Relaxed surfaces of BeMg15Si16As24P8 (P1)

Miller indices refer to the conventional cell with roughly a = 12.0 Å, b = 11.7 Å, c = 11.6 Å, alpha = 90.0°, beta = 118.5°, gamma = 90.0°. A slab's termination, or an adsorbate's site, needn't be the most stable one. Unless it was free, the lattice is the bulk crystal's, which may come from another functional.

A (-122) slab (72 As, 3 Be, 45 Mg, 24 P and 48 Si atoms), relaxed in r2SCAN with the first 64 atoms held:
192
Lattice="16.4488 0 0 -0.1324 21.2288 0 0 0 25.0169" pbc="T T F"
P 0.89 0.022 11.28
P 4.93 5.303 11.275
P 13.176 5.286 11.315
P 0.795 10.572 11.316
P 9.007 10.589 11.281
P 13.323 15.778 11.306
P 4.81 15.874 11.296
P 8.961 21.214 11.306
Si 3.103 3.996 11.374
Mg 11.192 9.304 11.441
Mg 7.124 4.024 11.468
Mg 15.347 3.975 11.467
Si 7.192 9.249 11.471
Mg 2.986 9.311 11.491
Si 15.414 9.262 11.466
Si 2.95 14.581 11.468
Mg 7.06 14.612 11.466
Si 11.373 14.574 11.467
Be 15.275 14.607 11.469
Mg 2.913 19.92 11.471
Si 7.125 19.901 11.465
Mg 11.139 19.916 11.465
Si 15.347 19.964 11.469
As 13.505 0.031 11.645
Si 11.337 3.998 11.557
As 1.151 5.288 11.61
As 9.399 5.31 11.645
As 5.259 10.592 11.644
As 13.464 10.565 11.608
As 0.888 15.801 11.614
As 9.398 15.873 11.627
As 5.173 21.217 11.617
As 3.236 2.668 13.324
As 7.337 7.912 13.417
As 15.533 7.937 13.403
As 11.405 13.238 13.382
As 3.158 13.266 13.404
Mg 13.313 17.184 13.437
As 7.252 18.543 13.379
As 15.471 18.624 13.392
Mg 1.05 1.281 13.479
Mg 9.293 1.303 13.48
Mg 5.124 6.562 13.475
Mg 13.317 6.584 13.495
Mg 0.943 11.922 13.46
Mg 9.185 11.896 13.458
Si 13.343 11.933 13.519
As 15.226 13.376 13.468
Si 0.894 17.21 13.53
Mg 5.048 17.18 13.461
Si 5.148 1.31 13.556
Si 13.337 1.327 13.618
As 11.447 2.766 13.595
Si 0.996 6.589 13.571
Si 9.289 6.585 13.61
Si 5.091 11.927 13.581
Si 9.18 17.201 13.565
As 7.083 2.648 13.666
As 15.281 2.625 13.689
As 2.927 7.929 13.686
As 11.151 8.01 13.679
As 7.005 13.284 13.742
As 2.843 18.535 13.658
As 11.099 18.544 13.667
P 9.014 15.996 6.949
P 4.868 21.219 6.936
P 13.206 0.056 6.963
P 8.906 5.35 6.997
P 4.9 10.739 6.95
P 13.174 10.707 6.973
P 0.77 15.919 6.97
P 1.128 5.202 7.093
As 1.288 0.154 7.327
As 9.518 0.141 7.392
As 5.051 5.315 7.43
As 13.69 5.466 7.35
As 9.455 10.803 7.352
As 1.156 10.874 7.379
As 5.285 16.095 7.353
As 13.544 16.109 7.371
Mg 15.308 9.544 7.606
Mg 7.069 9.612 7.607
Mg 2.945 14.822 7.627
Mg 11.179 14.879 7.614
Mg 7.028 20.114 7.612
Mg 15.245 20.176 7.591
Mg 11.183 4.325 7.663
Si 7.223 4.337 7.817
Si 15.746 4.345 7.815
Si 11.496 9.695 7.778
Si 3.211 9.773 7.788
Si 7.333 15.006 7.766
Si 3.178 20.259 7.764
Si 11.43 20.267 7.818
Be 2.914 4.275 7.899
Si 15.548 14.993 7.871
Mg 5.045 1.16 9.233
As 15.502 2.543 9.208
As 11.362 7.842 9.165
As 3.114 7.971 9.228
As 7.217 13.2 9.208
As 3.046 18.473 9.228
Mg 13.266 1.198 9.272
As 7.242 2.537 9.256
Mg 0.976 6.516 9.288
Mg 9.113 6.487 9.282
Mg 5.014 11.799 9.299
Mg 13.285 11.832 9.288
Mg 0.836 17.083 9.295
Mg 9.098 17.083 9.287
As 11.321 18.448 9.257
Si 1.027 1.268 9.382
Si 9.233 1.262 9.439
As 2.938 2.678 9.434
Si 13.34 6.542 9.419
Si 5.03 6.588 9.411
Si 9.177 11.884 9.422
Si 5.004 17.16 9.434
As 6.98 7.915 9.546
Si 0.896 11.907 9.49
As 15.428 13.324 9.516
Si 13.31 17.148 9.467
As 11.141 2.639 9.646
As 15.249 7.895 9.575
As 2.854 13.188 9.61
As 11.114 13.218 9.575
As 6.943 18.49 9.602
As 15.178 18.572 9.589
P 9.301 5.188 15.388
P 0.809 5.277 15.378
P 4.942 10.605 15.4
P 13.204 10.638 15.368
P 0.778 15.935 15.364
P 9.023 15.918 15.407
P 4.856 21.204 15.362
P 13.099 21.203 15.409
Si 15.391 14.638 15.499
Mg 3.004 3.962 15.644
Si 7.353 3.986 15.608
Be 11.22 3.999 15.571
Si 15.39 4.003 15.605
Si 3.103 9.297 15.614
Si 11.341 9.36 15.611
Si 3.007 19.912 15.595
Si 11.265 19.901 15.611
Mg 7.088 9.247 15.706
Mg 15.287 9.214 15.722
Mg 11.149 14.542 15.692
Mg 2.909 14.57 15.697
Si 7.174 14.64 15.666
Mg 6.989 19.838 15.693
Mg 15.226 19.851 15.734
As 13.309 5.207 15.754
As 5.343 5.259 15.77
As 1.104 10.571 15.766
As 9.343 10.625 15.783
As 5.182 15.91 15.799
As 13.403 15.902 15.752
As 1.031 21.21 15.783
As 9.266 21.169 15.783
Si 9.513 1.825 17.106
Mg 13.367 1.737 17.188
Si 1.274 1.812 17.199
Si 13.519 7.031 17.185
Si 5.395 7.066 17.208
Si 1.209 12.391 17.182
Si 9.432 12.419 17.24
Si 5.278 17.716 17.237
Si 13.518 17.684 17.225
Mg 5.148 1.599 17.273
Mg 9.318 6.849 17.294
Mg 1.034 6.861 17.315
Mg 5.091 12.238 17.314
Mg 13.307 12.245 17.288
Mg 0.946 17.51 17.319
Mg 9.177 17.534 17.329
As 15.627 13.502 17.534
As 7.482 2.83 17.64
As 15.697 2.91 17.661
As 11.241 3.097 17.721
As 3.355 8.152 17.652
As 11.562 8.228 17.653
As 7.406 13.509 17.707
As 3.25 18.816 17.655
As 11.497 18.793 17.666
As 3.02 2.853 18.086
As 15.287 8.013 18.105
As 7.152 8.07 18.112
As 2.923 13.436 18.125
As 11.172 13.454 18.145
As 7.018 18.747 18.146
As 15.248 18.706 18.161

A (-122) slab (72 As, 3 Be, 45 Mg, 24 P and 48 Si atoms), relaxed in r2SCAN with the first 64 atoms held:
192
Lattice="16.4488 0 0 -0.1324 21.2288 0 0 0 24.9855" pbc="T T F"
As 3.236 2.668 11.275
As 11.405 13.238 11.333
As 7.252 18.543 11.33
As 15.471 18.624 11.343
Mg 1.05 1.281 11.43
Mg 9.293 1.303 11.431
Mg 5.124 6.562 11.426
Mg 13.317 6.584 11.446
As 7.337 7.912 11.368
As 15.533 7.937 11.354
Mg 0.943 11.922 11.411
Mg 9.185 11.896 11.409
As 3.158 13.266 11.355
As 15.226 13.376 11.419
Mg 5.048 17.18 11.411
Mg 13.313 17.184 11.388
Si 5.148 1.31 11.507
As 11.447 2.766 11.546
Si 0.996 6.589 11.522
Si 5.091 11.927 11.532
Si 13.343 11.933 11.47
Si 0.894 17.21 11.48
Si 9.18 17.201 11.516
Si 13.337 1.327 11.569
As 7.083 2.648 11.616
As 15.281 2.625 11.64
Si 9.289 6.585 11.561
As 2.927 7.929 11.637
As 11.151 8.01 11.63
As 2.843 18.535 11.609
As 11.099 18.544 11.617
As 7.005 13.284 11.693
P 4.987 0.003 13.347
P 13.186 10.666 13.345
P 0.777 15.947 13.34
P 9.303 5.193 13.371
P 0.79 5.288 13.361
P 4.941 10.629 13.372
Si 15.399 14.639 13.44
P 9.024 15.93 13.381
P 13.092 21.215 13.381
Mg 3.04 4.026 13.531
Si 7.353 3.989 13.532
Be 11.255 4.022 13.534
Si 15.378 3.996 13.534
Si 3.105 9.316 13.531
Mg 7.119 9.331 13.53
Mg 15.342 9.335 13.536
Si 11.327 9.379 13.534
Mg 11.194 14.619 13.533
Mg 2.972 14.668 13.533
Si 3.04 19.893 13.536
Mg 7.039 19.947 13.507
Si 11.262 19.906 13.531
Si 7.185 14.642 13.622
Mg 15.282 19.955 13.557
As 1.239 0.007 13.71
As 13.317 5.216 13.68
As 5.378 5.288 13.693
As 1.153 10.632 13.683
As 9.352 10.675 13.71
As 13.448 15.932 13.675
As 5.247 15.954 13.711
As 9.311 21.209 13.673
As 7.348 2.757 6.891
As 15.547 2.779 6.872
As 11.402 8.024 6.853
As 3.182 8.069 6.871
As 7.248 13.398 6.93
As 11.373 18.545 6.925
As 3.064 18.64 6.901
As 2.833 2.829 7.306
As 15.123 8.115 7.349
As 15.474 13.657 7.302
As 6.92 8.141 7.362
As 2.764 13.371 7.377
As 10.99 13.461 7.354
As 6.827 18.7 7.362
As 15.06 18.784 7.366
As 11.062 2.827 7.476
Mg 5.155 1.573 7.617
Mg 13.384 1.582 7.642
Mg 9.226 6.843 7.608
Mg 0.998 6.868 7.604
Mg 0.875 17.442 7.638
Mg 9.146 17.412 7.622
Mg 5.1 12.149 7.66
Si 0.815 1.731 7.819
Si 4.901 7.029 7.822
Si 13.11 6.994 7.834
Mg 13.331 12.319 7.765
Si 4.791 17.611 7.846
Si 9.041 1.703 7.873
Si 8.974 12.348 7.859
Si 0.737 12.364 7.946
Si 13.127 17.556 7.879
P 4.993 5.268 9.166
P 13.216 5.263 9.22
P 0.838 10.536 9.182
P 9.077 10.568 9.186
P 13.326 15.773 9.211
P 4.833 15.852 9.194
P 0.765 21.213 9.186
P 9.008 21.16 9.2
Mg 7.188 3.918 9.301
Mg 15.394 3.895 9.309
Si 3.118 3.989 9.328
Mg 3.038 9.192 9.304
Mg 11.248 9.193 9.263
Mg 2.946 19.832 9.296
Mg 11.196 19.789 9.28
Si 7.222 9.258 9.409
Si 15.409 9.253 9.385
Mg 7.09 14.541 9.35
Si 2.94 14.573 9.388
Si 11.357 14.575 9.393
Be 15.301 14.586 9.434
Si 7.129 19.876 9.381
Si 15.332 19.942 9.391
Si 11.345 3.991 9.496
As 1.153 5.258 9.6
As 9.395 5.28 9.637
As 13.453 10.535 9.596
As 0.881 15.786 9.61
As 9.372 15.838 9.633
As 5.172 21.175 9.605
As 13.353 21.215 9.637
As 5.256 10.54 9.65
As 7.375 2.634 15.416
As 3.231 7.94 15.42
As 11.441 8.022 15.439
As 15.543 13.315 15.376
As 15.569 2.672 15.451
As 11.235 2.767 15.499
As 3.189 18.583 15.483
As 11.37 18.578 15.45
Mg 5.218 1.213 15.61
Mg 13.397 1.258 15.617
Si 9.325 1.353 15.595
Mg 1.075 6.504 15.618
Mg 9.345 6.489 15.604
Si 13.315 6.612 15.621
Mg 13.413 11.848 15.629
Si 0.999 11.944 15.647
As 7.281 13.356 15.584
Mg 1.051 17.129 15.622
Mg 9.199 17.168 15.616
Si 1.05 1.339 15.665
Si 5.165 6.614 15.65
Mg 5.192 11.793 15.67
Si 9.197 11.958 15.707
Si 13.269 17.227 15.669
Si 5.145 17.268 15.675
As 3.017 2.644 15.815
As 7.133 7.911 15.796
As 15.305 7.902 15.774
As 3.001 13.202 15.762
As 11.178 13.22 15.819
As 7.059 18.646 15.796
As 15.256 18.514 15.855
Si 11.171 4.466 17.127
Be 7.174 14.978 17.107
Si 2.942 4.48 17.23
Si 7.031 9.728 17.236
Si 15.231 9.749 17.186
Si 3.072 15.021 17.182
Si 10.977 15.055 17.186
Si 15.162 20.395 17.218
Si 6.997 20.474 17.215
Mg 15.393 15.036 17.336
Mg 7.189 4.299 17.376
Mg 15.405 4.367 17.39
Mg 3.043 9.588 17.394
Mg 11.278 9.667 17.409
Mg 3.002 20.308 17.401
Mg 11.215 20.261 17.395
P 9.1 0.271 17.549
P 0.746 10.772 17.533
P 5.138 15.941 17.486
P 0.806 0.193 17.57
P 4.907 5.495 17.571
P 13.097 5.514 17.556
P 8.97 10.787 17.595
P 12.955 16.091 17.572
As 9.059 15.957 17.979
As 13.549 0.239 18.094
As 5.369 0.266 18.121
As 9.434 5.441 18.105
As 1.193 5.528 18.12
As 5.271 10.739 18.139
As 13.516 10.822 18.108
As 1.318 16.1 18.068

A (12-2) slab (72 As, 3 Be, 45 Mg, 24 P and 48 Si atoms), relaxed in r2SCAN with the first 64 atoms held:
192
Lattice="16.4596 0 0 0.1499 21.2287 0 0 0 25.008" pbc="T T F"
As 2.932 2.689 11.282
As 11.184 2.716 11.305
Si 1.026 4.039 11.294
As 7.105 8.002 11.3
As 15.349 7.977 11.272
As 11.179 13.348 11.293
As 3.221 13.444 11.308
As 15.386 18.608 11.29
As 7.17 18.689 11.295
Si 5.177 9.341 11.398
Si 13.412 9.329 11.396
Si 1.191 14.691 11.396
Si 9.238 14.69 11.405
Si 5.255 20.043 11.399
Si 13.481 19.98 11.397
Si 9.256 4.046 11.493
Mg 5.141 4.055 11.499
Mg 13.371 4.104 11.497
Mg 1.061 9.381 11.495
Mg 9.297 9.386 11.497
Be 5.217 14.687 11.504
Mg 13.444 14.692 11.495
Mg 1.112 19.998 11.508
Mg 9.392 20.005 11.49
As 7.352 2.69 11.587
As 15.559 2.713 11.561
As 3.253 7.994 11.558
As 11.474 7.985 11.589
As 15.711 13.349 11.572
As 7.207 13.442 11.573
As 11.577 18.608 11.572
As 3.341 18.689 11.571
As 13.481 0.079 13.342
As 1.183 5.349 13.262
As 5.316 10.655 13.342
As 13.583 10.682 13.322
As 1.277 16.015 13.327
As 5.278 0.122 13.366
P 5.05 15.872 13.447
As 9.47 15.993 13.35
Si 3.25 17.276 13.442
Mg 2.985 1.36 13.511
Si 7.26 1.405 13.539
Mg 11.216 1.386 13.528
Si 15.428 1.388 13.503
As 9.398 5.279 13.548
Mg 15.384 6.64 13.493
Si 3.129 6.664 13.484
Mg 7.174 6.662 13.525
Si 11.324 6.673 13.545
Mg 3.082 11.995 13.47
Si 7.236 12.011 13.466
Mg 11.311 11.973 13.489
Si 15.528 12.004 13.494
Mg 7.191 17.262 13.463
Si 11.44 17.281 13.51
Mg 15.444 17.259 13.503
P 9.101 10.732 13.642
P 0.798 0.069 13.684
P 9.062 0.052 13.671
P 4.984 5.381 13.66
P 13.173 5.398 13.682
P 0.898 10.694 13.664
P 13.269 15.969 13.736
As 3.029 7.914 6.807
As 11.264 7.886 6.843
As 15.423 13.134 6.837
As 7.167 13.26 6.849
As 3.134 18.416 6.842
As 11.303 18.435 6.843
As 6.943 2.572 6.871
As 15.62 2.738 6.986
As 11.68 2.492 7.305
As 7.516 7.754 7.32
As 15.75 7.874 7.306
As 3.456 13.098 7.327
As 11.649 13.088 7.313
As 7.54 18.352 7.339
As 15.812 18.361 7.298
As 3.045 2.68 7.4
Mg 9.227 3.669 7.716
Mg 5.205 9.044 7.656
Mg 13.418 9.107 7.654
Si 13.685 14.172 7.74
Mg 1.123 14.341 7.67
Mg 9.352 14.403 7.678
Si 1.385 19.445 7.746
Mg 13.48 19.616 7.664
Mg 5.26 19.665 7.663
Si 5.204 3.632 7.788
Si 13.713 3.621 7.785
Si 9.516 8.897 7.756
Si 1.326 8.957 7.767
Si 9.571 19.473 7.764
Be 0.965 3.744 7.934
Si 5.441 14.217 7.854
As 1.113 0.015 9.185
As 9.355 0.105 9.158
As 5.247 5.426 9.231
As 13.503 5.43 9.182
Mg 2.979 6.735 9.217
As 9.402 10.714 9.193
As 1.235 10.753 9.236
As 13.59 15.982 9.179
Si 3.059 1.353 9.345
Mg 7.064 1.436 9.268
Si 11.37 1.364 9.345
Mg 15.347 1.397 9.276
Mg 11.211 6.73 9.26
Si 15.51 6.663 9.298
Mg 15.392 12.035 9.284
Mg 7.145 12.085 9.288
Mg 3.139 17.331 9.294
Mg 11.317 17.321 9.274
P 0.879 5.286 9.419
Si 7.274 6.645 9.372
Si 3.251 12.011 9.394
Si 11.397 11.978 9.367
Si 7.3 17.262 9.415
Si 15.584 17.255 9.352
P 4.935 0.093 9.546
As 5.351 15.892 9.504
P 13.195 0.045 9.561
P 9.106 5.334 9.643
P 5.057 10.657 9.576
P 13.244 10.682 9.603
P 0.986 15.984 9.57
P 9.167 16.01 9.604
As 15.206 2.768 15.374
As 7.238 2.861 15.382
As 2.942 8.043 15.368
As 11.184 8.122 15.38
As 7.09 13.345 15.365
As 15.341 13.361 15.395
Si 5.176 14.689 15.413
As 3.068 18.649 15.355
As 11.259 18.658 15.394
Si 5.209 4.106 15.528
Si 13.263 4.102 15.538
Si 1.031 9.404 15.531
Si 9.248 9.447 15.523
Si 1.128 19.994 15.533
Si 9.335 20.005 15.54
Mg 0.953 4.146 15.628
Be 9.203 4.113 15.574
Si 13.412 14.691 15.594
As 3.225 2.799 15.741
As 11.215 2.865 15.733
As 15.527 8.083 15.736
Mg 5.076 9.478 15.704
Mg 13.343 9.514 15.702
As 3.214 13.389 15.724
Mg 1.023 14.798 15.678
Mg 9.238 14.767 15.685
As 7.374 18.685 15.72
Mg 5.19 20.104 15.698
Mg 13.396 20.099 15.696
As 7.297 8.119 15.776
As 11.451 13.379 15.762
As 15.611 18.695 15.761
Si 7.445 6.218 17.059
Si 7.491 16.883 17.15
Si 3.304 0.994 17.175
Si 11.427 1.033 17.153
Mg 11.236 6.32 17.206
Si 15.646 6.26 17.157
Si 3.342 11.597 17.182
Si 11.568 11.587 17.213
Si 15.722 16.888 17.204
Mg 15.348 1.122 17.341
Mg 3.017 6.395 17.332
Mg 3.087 17.023 17.335
Mg 7.155 1.197 17.351
Mg 7.162 11.743 17.372
Mg 15.417 11.729 17.381
Mg 11.318 17.008 17.368
As 5.437 15.783 17.477
P 9.132 5.027 17.586
As 5.401 5.209 17.593
As 13.6 5.171 17.606
As 1.309 10.477 17.606
As 9.518 10.496 17.613
As 1.413 21.104 17.591
As 9.591 21.088 17.613
As 13.686 15.785 17.657
P 5.001 0.036 17.996
P 13.137 0.075 17.961
P 0.864 5.249 17.96
P 5.011 10.608 18.024
P 13.252 10.608 18.038
P 0.944 15.891 18.015
P 9.148 15.886 18.008

A (1-10) slab (48 As, 2 Be, 30 Mg, 16 P and 32 Si atoms), relaxed in r2SCAN with the first 60 atoms held:
128
Lattice="11.5981 0 0 5.6913 15.7806 0 0 0 28.413" pbc="T T F"
Mg 4.325 6.614 11.238
Be 10.129 6.605 11.223
As 3.081 0.679 11.311
As 8.872 0.708 11.296
Si 4.353 2.658 11.322
Si 10.148 2.694 11.28
As 8.577 8.381 11.287
As 14.206 8.574 11.301
Mg 4.22 10.607 11.267
Mg 10.006 10.561 11.282
Si 9.997 14.449 11.282
Si 15.799 14.471 11.313
As 2.845 4.47 11.415
As 8.786 4.639 11.397
P 11.543 2.649 13.046
P 5.797 2.696 13.063
As 11.576 6.43 13.065
Si 12.895 4.44 13.185
Si 7.223 4.457 13.21
Mg 7.168 12.332 13.187
Mg 12.96 12.35 13.168
Mg 1.376 0.558 13.266
Mg 7.171 0.568 13.251
As 5.941 6.414 13.266
Si 7.254 8.349 13.26
Si 12.932 8.368 13.253
As 5.729 10.157 13.349
As 5.473 14.294 13.299
As 11.259 14.312 13.261
As 11.484 10.218 13.403
P 14.367 8.338 15.01
Mg 4.325 2.28 15.148
Mg 10.127 2.261 15.128
P 8.613 8.378 15.062
As 8.443 4.237 15.206
As 2.579 4.261 15.161
Mg 4.223 6.267 15.213
Mg 10.037 6.28 15.166
Si 4.206 10.088 15.161
Si 10.002 10.148 15.225
As 8.752 12.143 15.233
As 14.571 12.089 15.173
Si 10.025 14.111 15.258
Si 15.826 14.066 15.301
As 2.799 0.115 15.412
As 8.657 0.105 15.352
P 11.453 14.089 17.014
Mg 7.188 7.99 17.12
Mg 12.977 8.008 17.111
As 5.477 9.935 17.13
Si 1.287 0.04 17.234
Si 7.221 0.021 17.201
As 5.973 2.03 17.19
As 11.709 2.078 17.175
Si 7.2 4.036 17.2
Si 12.988 4.056 17.185
As 11.286 9.98 17.186
Mg 7.022 12.019 17.182
Mg 12.906 12.012 17.169
P 5.496 14.065 17.201
P 8.618 1.245 6.993
P 2.839 1.263 7.011
As 8.862 4.938 7.047
As 3.016 4.947 7.111
As 13.94 12.84 7.087
As 8.091 12.862 7.081
As 8.491 8.591 7.345
As 14.176 8.593 7.424
Mg 9.633 14.826 7.645
Mg 9.678 10.942 7.674
Mg 15.476 10.889 7.725
Mg 15.442 14.828 7.672
Si 3.885 2.897 7.826
Si 9.687 2.873 7.789
Si 3.97 6.846 7.993
Si 9.795 6.809 8
Mg 1.525 0.852 9.188
Mg 7.307 0.853 9.177
Mg 7.277 4.851 9.232
Mg 12.996 4.874 9.245
P 5.811 6.907 9.16
Si 7.262 12.695 9.222
Si 13.064 12.703 9.209
As 11.42 2.836 9.313
Si 7.21 8.711 9.334
As 5.957 10.692 9.326
As 11.685 10.748 9.31
As 5.622 2.864 9.354
Si 12.848 8.725 9.382
As 11.508 14.497 9.439
P 11.449 6.879 9.454
As 5.718 14.499 9.474
P 8.578 12.685 11.103
P 14.378 12.716 11.098
As 5.688 5.843 17.322
As 11.48 5.864 17.306
P 8.635 4.034 18.97
P 2.824 4.051 18.961
Be 15.773 13.757 19.008
Si 4.23 9.756 19.131
As 14.301 15.514 19.103
Mg 4.297 1.97 19.243
As 2.967 7.787 19.152
As 8.769 7.775 19.188
Si 10.046 9.731 19.186
As 14.557 11.782 19.198
Mg 10.09 13.803 19.175
As 8.323 15.701 19.159
Mg 10.084 1.933 19.27
Si 4.291 5.787 19.256
Si 10.092 5.782 19.252
As 8.633 11.655 19.307
Si 6.646 11.656 20.383
Si 12.636 11.685 20.425
Si 12.548 15.511 20.639
Si 6.537 15.611 20.623
Mg 6.827 3.736 20.733
Mg 12.611 3.729 20.737
Mg 6.679 7.584 20.732
Mg 12.511 7.579 20.725
P 11.46 9.897 20.929
P 5.53 9.864 20.952
As 5.461 13.575 20.978
As 5.177 5.603 21.368
As 10.99 5.621 21.36
As 11.617 13.518 21.365
As 5.731 1.452 21.455
As 11.41 1.536 21.567

A (110) slab (48 As, 2 Be, 30 Mg, 16 P and 32 Si atoms), relaxed in r2SCAN with the first 60 atoms held:
128
Lattice="11.5981 0 0 5.7066 15.7716 0 0 0 28.4212" pbc="T T F"
Mg 7.269 5.163 11.241
Mg 7.215 9.179 11.198
Mg 12.929 9.191 11.19
As 8.794 11.27 11.23
Si 7.231 13.091 11.239
As 14.185 15.052 11.25
Si 1.501 1.332 11.28
Si 7.289 1.315 11.262
Mg 13.075 5.184 11.257
As 3.061 7.239 11.251
As 8.879 7.185 11.31
Si 12.902 13.068 11.258
As 8.451 15.099 11.269
As 14.451 11.303 11.397
P 5.804 13.112 13.007
P 11.551 13.1 13.055
As 6.01 1.492 13.232
Mg 10.127 3.436 13.155
Mg 4.315 3.455 13.2
Si 4.311 7.42 13.238
As 5.595 9.388 13.219
Si 10.155 11.338 13.177
Si 4.36 11.383 13.209
Mg 10.135 15.209 13.243
Mg 15.931 15.227 13.223
As 11.872 1.512 13.279
As 5.793 5.599 13.341
Si 10.113 7.362 13.304
As 11.384 9.336 13.27
As 11.636 5.551 13.406
P 2.922 7.425 15.015
P 8.675 7.378 15.06
Mg 7.179 13.501 15.107
Mg 12.981 13.516 15.115
As 8.515 3.663 15.176
Si 7.241 5.625 15.196
Si 13.161 5.634 15.215
Mg 7.286 9.5 15.19
Mg 13.094 9.511 15.207
As 8.88 11.541 15.152
As 14.687 11.559 15.18
Si 1.523 1.713 15.278
Si 7.186 1.744 15.256
As 2.886 3.667 15.37
As 8.664 15.636 15.369
As 14.404 15.695 15.353
P 11.661 1.689 17
P 5.703 1.878 17.006
Be 4.438 3.772 17.144
Mg 10.232 3.785 17.133
As 5.885 5.621 17.144
As 11.848 5.823 17.141
Mg 4.345 7.727 17.094
Mg 10.13 7.776 17.102
As 5.575 13.703 17.133
As 11.388 13.743 17.148
Si 15.94 15.71 17.144
Si 4.314 11.721 17.184
Si 10.116 11.749 17.16
Si 10.143 15.758 17.185
P 8.685 14.527 6.948
P 14.374 14.468 7.04
As 3.375 2.899 7.069
As 9.197 2.889 7.06
As 14.21 10.807 7.066
As 8.823 7.119 7.371
As 2.887 7.167 7.403
As 8.774 10.845 7.461
Mg 1.841 0.932 7.639
Mg 7.632 0.947 7.64
Mg 7.599 4.797 7.649
Mg 1.771 4.796 7.658
Si 13.321 12.817 7.813
Si 7.721 12.896 7.855
Si 7.589 8.931 8.046
Si 13.187 8.982 8.006
P 5.694 8.867 9.109
Mg 10.001 14.877 9.139
Si 4.22 3.068 9.202
Si 10.028 3.08 9.198
P 11.345 9.028 9.19
Mg 4.257 10.95 9.189
Mg 15.777 14.908 9.156
As 5.576 5.036 9.256
As 11.382 5.062 9.292
Si 4.34 7.019 9.271
Si 10.152 7.061 9.322
As 11.552 12.75 9.327
As 5.915 12.935 9.291
As 5.768 1.266 9.433
As 11.574 1.279 9.448
Be 10.183 10.925 9.356
P 2.919 3.084 11.097
P 8.714 3.064 11.078
As 5.825 9.903 17.305
As 11.625 9.934 17.309
P 8.688 11.724 18.943
As 3.028 4.097 18.979
P 14.491 11.723 18.971
As 3.152 0.085 19.143
As 8.94 0.119 19.097
Mg 1.452 2.032 19.138
Mg 7.174 2.027 19.125
Si 7.209 5.998 19.122
Si 13.164 6.016 19.089
As 8.498 7.955 19.121
As 14.372 8.008 19.14
As 8.68 4.133 19.247
Si 7.226 9.981 19.236
Mg 7.215 13.798 19.223
Mg 13.029 13.803 19.233
Si 13.022 9.985 19.252
Si 4.776 4.095 20.465
Si 10.605 4.133 20.452
Si 10.659 0.206 20.648
Si 4.87 0.181 20.688
Mg 10.639 8.111 20.659
Mg 4.844 8.16 20.717
Mg 4.714 12.027 20.735
Mg 10.507 12.024 20.716
P 11.864 5.864 20.921
P 5.965 5.863 20.989
As 11.561 2.238 21.347
As 5.739 2.228 21.402
As 6.346 10.141 21.354
As 12.1 10.11 21.351
As 11.705 14.246 21.528
As 5.881 14.269 21.503

A (10-1) slab (48 As, 2 Be, 30 Mg, 16 P and 32 Si atoms), relaxed in r2SCAN with the first 84 atoms held:
128
Lattice="11.6716 0 0 0.01 12.1433 0 0 0 35.8343" pbc="T T F"
As 1.513 3.657 11.42
As 4.468 9.681 11.43
As 10.27 9.766 11.383
As 7.482 3.823 11.486
Mg 2.923 5.687 12.218
Be 8.754 5.662 12.238
Mg 0.032 11.746 12.238
Mg 5.845 11.73 12.23
P 4.185 1.417 12.848
P 7.261 7.302 12.776
P 1.237 7.494 12.835
P 10.023 1.399 12.872
Mg 5.866 3.239 13.446
Mg 8.764 9.259 13.434
Mg 11.646 3.256 13.467
Mg 2.933 9.275 13.48
As 10.123 5.276 14.107
As 4.437 5.238 14.276
As 1.53 11.297 14.308
As 7.362 11.287 14.287
Si 2.989 0.949 14.711
Si 8.824 0.928 14.724
Si 0.006 7.008 14.652
Si 5.986 6.969 14.658
As 4.705 8.838 15.35
As 1.719 2.823 15.375
As 7.548 2.787 15.387
As 10.466 8.888 15.38
Si 2.981 4.691 16.044
Si 8.816 4.674 15.994
Si 0.074 10.745 16.071
Si 5.923 10.733 16.053
As 1.468 6.458 16.424
As 4.422 0.363 16.479
As 10.268 0.382 16.496
As 7.352 6.435 16.475
Mg 0.006 2.411 17.301
Mg 5.813 2.403 17.291
Mg 2.927 8.479 17.298
Mg 8.761 8.462 17.311
P 4.157 4.224 17.919
P 10.022 4.251 17.87
P 7.121 10.303 17.924
P 1.218 10.298 17.971
Mg 0.02 6.043 18.536
Mg 5.826 6.045 18.537
Mg 2.92 12.094 18.544
Mg 8.764 12.129 18.571
As 7.356 2.04 19.334
As 1.492 1.96 19.374
As 4.487 8.104 19.389
As 10.274 8.052 19.386
Si 2.997 3.735 19.801
Si 8.83 3.824 19.753
Si 0.014 9.861 19.847
Si 5.981 9.885 19.827
As 4.676 11.729 20.445
As 1.756 5.633 20.454
As 7.56 5.695 20.456
As 10.333 11.686 20.621
Si 0.013 1.423 21.134
Si 5.979 1.406 21.124
Si 3.009 7.516 21.122
Si 8.839 7.556 21.166
As 10.268 3.257 21.52
As 4.465 3.172 21.568
As 1.52 9.291 21.558
As 7.49 9.457 21.623
Mg 0.03 5.237 22.376
Mg 5.843 5.221 22.367
Mg 2.931 11.321 22.356
Be 8.762 11.296 22.376
P 7.259 0.793 22.914
P 1.235 0.985 22.973
P 10.03 7.033 23.01
P 4.193 7.052 22.986
Mg 8.761 2.749 23.572
Mg 2.931 2.766 23.618
Mg 5.874 8.874 23.584
Mg 11.654 8.891 23.605
As 10.131 10.91 24.245
As 1.528 4.788 24.446
As 7.36 4.778 24.425
As 4.444 10.873 24.413
P 6.839 4.735 7.647
P 0.877 4.786 7.715
Mg 8.455 3.029 8.102
Mg 2.539 3.13 8.267
Mg 2.456 6.424 8.769
Mg 8.298 6.41 8.813
As 1.219 8.664 9.124
As 7.094 8.715 9.082
As 4.666 2.215 9.287
As 10.476 2.16 9.309
Si 5.965 4.213 9.616
Si 11.656 4.198 9.658
As 1.665 0.096 10.122
As 7.446 0.187 10.132
Si 2.615 10.16 10.206
Si 8.425 10.257 10.171
As 4.597 6.054 10.252
As 10.266 6.008 10.493
Si 3.04 1.853 10.986
Si 8.865 1.906 11.026
Si 5.932 7.844 10.951
Si 11.641 7.865 10.979
Si 0.018 0.52 24.779
Si 6.036 0.481 24.784
Si 8.784 6.639 24.889
Si 2.95 6.658 24.876
As 4.635 2.224 25.646
As 1.664 8.499 25.56
As 7.481 8.461 25.581
As 10.358 2.271 25.714
Si 5.533 4.326 25.674
Si 11.352 4.325 25.671
Si 8.811 10.348 26.19
Si 2.967 10.376 26.251
As 1.637 0.216 26.488
As 7.561 0.199 26.559
As 4.182 5.868 26.74
As 10.022 5.866 26.752
Mg 11.256 8.14 27.098
Mg 5.364 8.185 27.097
Mg 5.415 11.63 27.63
Mg 11.272 11.618 27.718
P 9.743 9.831 28.134
P 3.874 9.882 28.206
